Computed properties of Ti2Nb2VFe (C2/m)

This crystal was built from Ti2V3Fe (R-3m; itself a constructed crystal) by replacing 66.7% of the V by Nb in an ordered pattern.

Method
r2SCAN: meta-GGA DFT (our DFT code), gave the structure
HSE06: hybrid DFT (our DFT code), relaxed for itself
PBEsol: plane-wave DFT (our DFT code), relaxed for itself

Computing times, on virtual CPUs of a shared AMD EPYC server
Method | k-points | One run
r2SCAN (our DFT code) | 9×9×9 | 2 min on 1 CPU
PBEsol (our DFT code) | 9×9×9 | 80 s on 1 CPU
HSE06 (our DFT code) | 7×7×7 | 60 s on 4 CPUs
RPA@r2SCAN (VASP) | n/a | not given
One run is the wall time to compute the 6-atom cell from scratch, at fixed geometry with those k-points, plus any analysis of its bands, orbitals and charges, which differs between methods. The RPA's time for a cell covers about twenty starts of its program, on the primitive cell and several k-meshes, which count as one run.

The properties listed below are for a state with no moment on Fe. HSE06 tends to make a metal's bands too wide and its moments too large, so a GGA is often nearer to measurement. The density of states is a broadened average over interpolated bands, and can be 20% or more from the value at the Fermi level itself.

Structure
The crystal is monoclinic (C2/m). Its primitive cell in POSCAR format:
Ti2Nb2VFe
1.0
2.6612 1.6117 3.8675
-2.6399 1.5242 3.8864
-0.0652 -3.1105 3.8675
Ti Nb V Fe
2 2 1 1
Direct
0.3728 0.3812 0.3728
0.6272 0.6188 0.6272
0 0 0.5
0.5 0 0
0 0.5 0
0 0 0

Properties
Formation energy (eV/atom): r2SCAN gives 0.068, HSE06 gives 0.186, PBEsol gives −0.021
Volume per atom (Å³): r2SCAN gives 16.01, HSE06 gives 15.83, PBEsol gives 15.62
Bulk modulus (GPa): PBEsol gives 171
Density of states within 0.4 eV of E_F (states/eV per atom): r2SCAN gives 0.86, HSE06 gives 0.55, PBEsol gives 0.98
Shear modulus (GPa): PBEsol gives 57
Debye temperature from elasticity (K): PBEsol gives 385

It has no band gap in r2SCAN. It has none in HSE06 either.

Stability
At 0 K, r2SCAN finds no imaginary vibration at the zone centre. In r2SCAN it is unstable against its elements. The RPA's numerical error is about 5 meV per atom in a crystal with a clear gap and 15 in one without, or at times three times that, so it doesn't resolve smaller differences. Its formation energies count from magnetic elements whose own energies can be 0.1 to 0.2 eV per atom off. In RPA@r2SCAN (VASP), at the r2SCAN geometry, this crystal's formation energy from the elements is 0.022 eV/atom, and its energy of mixing from Ti2V3Fe and Ti2Nb3Fe in the R-3m structure is 17.8 meV/atom.